Relaxed structures: P63/mcm Ti5Si3(10-10) on P21/m ZrS3(001)

1 cell of Ti5Si3(10-10) on 2 of ZrS3(001), with [0001] along [100]; the film is strained by +0.8% and −2.2% in the plane and +0.9% along its normal. The learned potential PET-MAD placed the film on the substrate, for up to three pairs of terminations. DFT then relaxed up to 6 Å on each side of the interface, with the rest of the substrate held and the rest of the film rigid, and the same atoms of each slab alone.

The interface (36 S, 12 Si, 20 Ti and 12 Zr atoms), relaxed in r2SCAN+rVV10:
80
Lattice="0 5.1429 0 -7.2734 0 0 0 0 50.4" pbc="T T F"
S -6.37 1.978 6.776
S -2.734 1.978 6.776
S -6.364 5.057 6.769
S -2.727 5.057 6.769
Zr -4.548 0.947 8.344
Zr -0.911 0.947 8.344
S -4.546 3.519 9.257
S -0.909 3.519 9.257
S -6.365 0.942 10.209
S -2.728 0.942 10.209
Zr -6.364 3.515 11.12
Zr -2.728 3.515 11.12
S -4.546 2.474 12.68
S -0.909 2.474 12.68
S -4.546 4.537 12.7
S -0.909 4.537 12.7
S -6.364 1.086 15.719
S -2.728 1.086 15.719
S -6.364 3.149 15.739
S -2.728 3.149 15.739
Zr -4.546 2.108 17.299
Zr -0.909 2.108 17.299
S -4.546 4.681 18.196
S -0.909 4.681 18.196
S -6.364 2.108 19.169
S -2.728 2.108 19.169
Zr -6.364 4.681 20.066
Zr -2.728 4.681 20.066
S -4.546 0.56 21.646
S -0.909 0.56 21.646
S -4.546 3.64 21.626
S -0.909 3.64 21.626
S -6.364 2.251 24.666
S -2.728 2.251 24.666
S -6.364 4.315 24.686
S -2.728 4.315 24.686
Zr -4.546 3.274 26.246
Zr -0.909 3.274 26.246
S -0.99 0.721 27.137
S -4.545 0.703 27.22
S -6.342 3.23 28.091
S -2.717 3.324 28.106
Zr -6.491 0.617 28.991
Zr -2.703 0.847 29.063
S -1.119 4.654 30.487
S -7.112 2.115 30.781
S -4.811 5.042 30.86
S -3.298 2.434 30.995
Ti -6.829 0.182 32.277
Ti -1.412 2.789 32.376
Ti -4.159 1.281 32.843
Ti -4.074 3.863 32.794
Si -6.264 2.696 33.348
Si -1.946 0.117 33.361
Si -2.696 2.558 34.647
Si -5.533 5.086 34.63
Ti -0.429 1.341 35.023
Ti -0.507 3.908 35.05
Ti -3.222 0.033 35.642
Ti -5.005 2.588 35.651
Ti -5.892 0.037 37.187
Si -1.243 0.066 37.196
Si -6.982 2.608 37.199
Ti -2.335 2.631 37.195
Ti -3.187 0.059 38.836
Ti -5.041 2.621 38.837
Ti -0.478 1.34 39.333
Ti -0.477 3.912 39.331
Si -5.538 0.053 39.742
Si -2.692 2.629 39.743
Si -1.887 0.052 41.118
Si -6.346 2.625 41.118
Ti -4.115 1.338 41.531
Ti -4.117 3.911 41.532
Ti -6.815 0.053 42.078
Ti -1.415 2.624 42.08
Ti -2.284 0.056 43.56
Ti -5.952 2.625 43.561
Si -4.883 0.053 43.691
Si -3.349 2.628 43.69

The strained slab of P63/mcm Ti5Si3(10-10) alone (12 Si and 20 Ti atoms), relaxed in r2SCAN+rVV10:
32
Lattice="0 5.1429 0 -7.2734 0 0 0 0 25.6" pbc="T T F"
Ti -6.92 0.286 7.194
Ti -1.682 2.854 7.195
Ti -4.301 1.57 7.627
Ti -4.301 4.141 7.624
Si -2.076 0.282 7.871
Si -6.525 2.857 7.874
Si -5.701 0.283 9.413
Si -2.902 2.857 9.413
Ti -0.665 1.57 9.715
Ti -0.665 4.141 9.718
Ti -3.362 0.285 10.282
Ti -5.24 2.855 10.283
Ti -6.085 0.282 11.907
Si -1.433 0.286 11.894
Si -7.171 2.853 11.894
Ti -2.518 2.857 11.908
Ti -3.375 0.288 13.537
Ti -5.229 2.851 13.537
Ti -0.665 1.57 14.033
Ti -0.664 4.142 14.031
Si -5.726 0.283 14.442
Si -2.879 2.859 14.444
Si -2.074 0.281 15.818
Si -6.533 2.855 15.818
Ti -4.302 1.568 16.232
Ti -4.304 4.14 16.232
Ti -7.002 0.283 16.779
Ti -1.602 2.853 16.78
Ti -2.471 0.286 18.26
Ti -6.139 2.855 18.261
Si -5.07 0.282 18.392
Si -3.536 2.858 18.391

The interface (36 S, 12 Si, 20 Ti and 12 Zr atoms), relaxed in r2SCAN+rVV10:
80
Lattice="0 5.1429 0 -7.2734 0 0 0 0 50.4" pbc="T T F"
S -6.37 1.978 6.839
S -2.734 1.978 6.839
S -6.364 5.057 6.832
S -2.727 5.057 6.832
Zr -4.548 0.947 8.408
Zr -0.911 0.947 8.408
S -4.546 3.519 9.32
S -0.909 3.519 9.32
S -6.365 0.942 10.272
S -2.728 0.942 10.272
Zr -6.364 3.515 11.183
Zr -2.728 3.515 11.183
S -4.546 2.474 12.743
S -0.909 2.474 12.743
S -4.546 4.537 12.763
S -0.909 4.537 12.763
S -6.364 1.086 15.783
S -2.728 1.086 15.783
S -6.364 3.149 15.803
S -2.728 3.149 15.803
Zr -4.546 2.108 17.363
Zr -0.909 2.108 17.363
S -4.546 4.681 18.26
S -0.909 4.681 18.26
S -6.364 2.108 19.233
S -2.728 2.108 19.233
Zr -6.364 4.681 20.13
Zr -2.728 4.681 20.13
S -4.546 0.56 21.709
S -0.909 0.56 21.709
S -4.546 3.64 21.689
S -0.909 3.64 21.689
S -6.364 2.251 24.729
S -2.728 2.251 24.729
S -6.364 4.315 24.749
S -2.728 4.315 24.749
Zr -4.546 3.274 26.309
Zr -0.909 3.274 26.309
S -4.548 0.704 27.178
S -0.906 0.702 27.217
S -6.41 3.245 28.216
S -2.683 3.301 28.215
Zr -6.337 0.593 29.078
Zr -2.75 0.808 29.067
S -4.129 4.485 30.55
S -4.974 2.079 30.555
S -0.915 0.712 30.729
S -0.918 3.28 32.235
Ti -6.451 1.825 32.401
Ti -2.66 4.731 32.404
Si -3.803 1.958 32.488
Si -5.309 4.599 32.487
Ti -1.859 2.008 34.07
Ti -7.253 4.548 34.072
Ti -4.557 3.279 34.52
Ti -4.556 0.707 34.563
Si -6.756 1.956 34.995
Si -2.356 4.599 34.995
Si -3.143 1.995 36.366
Si -5.97 4.563 36.366
Ti -0.919 3.279 36.737
Ti -0.92 0.707 36.767
Ti -5.48 1.984 37.287
Ti -3.632 4.574 37.287
Ti -2.799 2.004 38.908
Si -0.156 1.993 38.907
Ti -6.312 4.55 38.908
Si -1.684 4.566 38.908
Ti -5.492 1.989 40.51
Ti -3.621 4.566 40.511
Ti -0.921 0.706 41.083
Ti -0.919 3.277 41.079
Si -3.16 1.998 41.401
Si -5.954 4.563 41.401
Si -6.779 1.994 42.93
Si -2.331 4.562 42.934
Ti -4.556 0.706 43.178
Ti -4.556 3.279 43.183
Ti -1.922 1.992 43.61
Ti -7.188 4.566 43.612

The strained slab of P63/mcm Ti5Si3(10-10) alone (12 Si and 20 Ti atoms), relaxed in r2SCAN+rVV10:
32
Lattice="0 5.1429 0 -7.2734 0 0 0 0 25.6" pbc="T T F"
Si -3.802 1.89 7.177
Si -5.312 4.658 7.177
Ti -6.401 2.032 7.317
Ti -2.714 4.516 7.317
Ti -1.857 1.982 8.817
Ti -7.257 4.566 8.817
Ti -4.557 3.274 9.305
Ti -4.556 0.703 9.373
Si -6.786 2 9.771
Si -2.327 4.548 9.771
Si -3.139 2.007 11.143
Si -5.974 4.542 11.143
Ti -0.92 0.703 11.548
Ti -0.92 3.275 11.555
Ti -5.48 1.982 12.07
Ti -3.633 4.567 12.07
Ti -2.8 2 13.692
Si -0.156 1.989 13.691
Ti -6.313 4.546 13.691
Si -1.684 4.562 13.691
Ti -5.492 1.986 15.293
Ti -3.621 4.563 15.295
Ti -0.921 0.703 15.867
Ti -0.92 3.274 15.862
Si -3.16 1.994 16.184
Si -5.954 4.559 16.184
Si -6.78 1.991 17.713
Si -2.331 4.558 17.718
Ti -4.556 0.703 17.962
Ti -4.556 3.275 17.967
Ti -1.923 1.988 18.393
Ti -7.189 4.562 18.395

The interface (36 S, 12 Si, 20 Ti and 12 Zr atoms), relaxed in r2SCAN+rVV10:
80
Lattice="0 5.1429 0 -7.2734 0 0 0 0 51.2" pbc="T T F"
S -6.37 1.978 6.877
S -2.734 1.978 6.877
S -6.364 5.057 6.87
S -2.727 5.057 6.87
Zr -4.548 0.947 8.446
Zr -0.911 0.947 8.446
S -4.546 3.519 9.358
S -0.909 3.519 9.358
S -6.365 0.942 10.31
S -2.728 0.942 10.31
Zr -6.364 3.515 11.221
Zr -2.728 3.515 11.221
S -4.546 2.474 12.781
S -0.909 2.474 12.781
S -4.546 4.537 12.801
S -0.909 4.537 12.801
S -6.364 1.086 15.821
S -2.728 1.086 15.821
S -6.364 3.149 15.841
S -2.728 3.149 15.841
Zr -4.546 2.108 17.401
Zr -0.909 2.108 17.401
S -4.546 4.681 18.298
S -0.909 4.681 18.298
S -6.364 2.108 19.27
S -2.728 2.108 19.27
Zr -6.364 4.681 20.167
Zr -2.728 4.681 20.167
S -4.546 0.56 21.747
S -0.909 0.56 21.747
S -4.546 3.64 21.727
S -0.909 3.64 21.727
S -6.364 2.251 24.767
S -2.728 2.251 24.767
S -6.364 4.315 24.787
S -2.728 4.315 24.787
Zr -4.546 3.274 26.347
Zr -0.909 3.274 26.347
S -4.492 0.669 27.2
S -0.956 0.75 27.203
S -6.364 3.189 28.239
S -2.726 3.371 28.266
Zr -6.389 0.515 28.959
Zr -2.75 0.945 29.159
S -4.723 1.511 30.479
S -0.927 5.035 30.502
S -2.203 2.436 31.834
S -5.391 4.352 31.88
Si -1.532 4.88 32.798
Ti -3.849 0.967 32.953
Si -5.997 2.423 32.979
Ti -3.697 3.551 33.338
Ti -0.989 2.309 33.862
Ti -6.544 4.888 33.892
Si -2.977 2.127 35.373
Ti -5.588 2.337 35.44
Ti -1.856 4.786 35.38
Si -4.496 4.972 35.371
Ti -1.025 2.245 37.017
Ti -6.43 4.851 37.041
Ti -3.733 3.551 37.481
Ti -3.73 0.979 37.559
Si -5.951 2.266 37.938
Si -1.514 4.836 37.936
Si -2.314 2.265 39.333
Si -5.151 4.833 39.334
Ti -0.097 0.979 39.727
Ti -0.096 3.55 39.731
Ti -4.657 2.26 40.235
Ti -2.806 4.833 40.235
Ti -2.009 2.264 41.839
Ti -5.456 4.834 41.84
Si -6.589 2.263 41.878
Si -0.876 4.841 41.878
Ti -4.677 2.276 43.556
Ti -2.785 4.845 43.557
Ti -0.101 0.984 44.017
Ti -0.095 3.555 44.01
Si -2.291 2.277 44.4
Si -5.177 4.849 44.402

The strained slab of P63/mcm Ti5Si3(10-10) alone (12 Si and 20 Ti atoms), relaxed in r2SCAN+rVV10:
32
Lattice="0 5.1429 0 -7.2734 0 0 0 0 25.6" pbc="T T F"
Si -5.923 2.309 7.014
Si -1.508 4.88 7.015
Ti -3.716 1.022 7.389
Ti -3.715 3.593 7.39
Ti -1.009 2.308 7.912
Ti -6.421 4.879 7.91
Si -2.936 2.306 9.534
Si -4.495 4.88 9.534
Ti -5.604 2.307 9.579
Ti -1.827 4.878 9.578
Ti -1.015 2.307 11.197
Ti -6.417 4.88 11.196
Ti -3.716 1.022 11.686
Ti -3.716 3.593 11.684
Si -5.935 2.309 12.104
Si -1.498 4.879 12.102
Si -2.297 2.308 13.5
Si -5.135 4.876 13.501
Ti -0.081 1.022 13.893
Ti -0.079 3.592 13.897
Ti -4.64 2.303 14.402
Ti -2.79 4.876 14.402
Si -6.572 2.306 16.044
Ti -1.992 2.307 16.006
Ti -5.439 4.877 16.007
Si -0.86 4.884 16.044
Ti -4.66 2.319 17.722
Ti -2.769 4.887 17.723
Ti -0.084 1.027 18.184
Ti -0.078 3.598 18.177
Si -2.274 2.32 18.566
Si -5.161 4.892 18.569
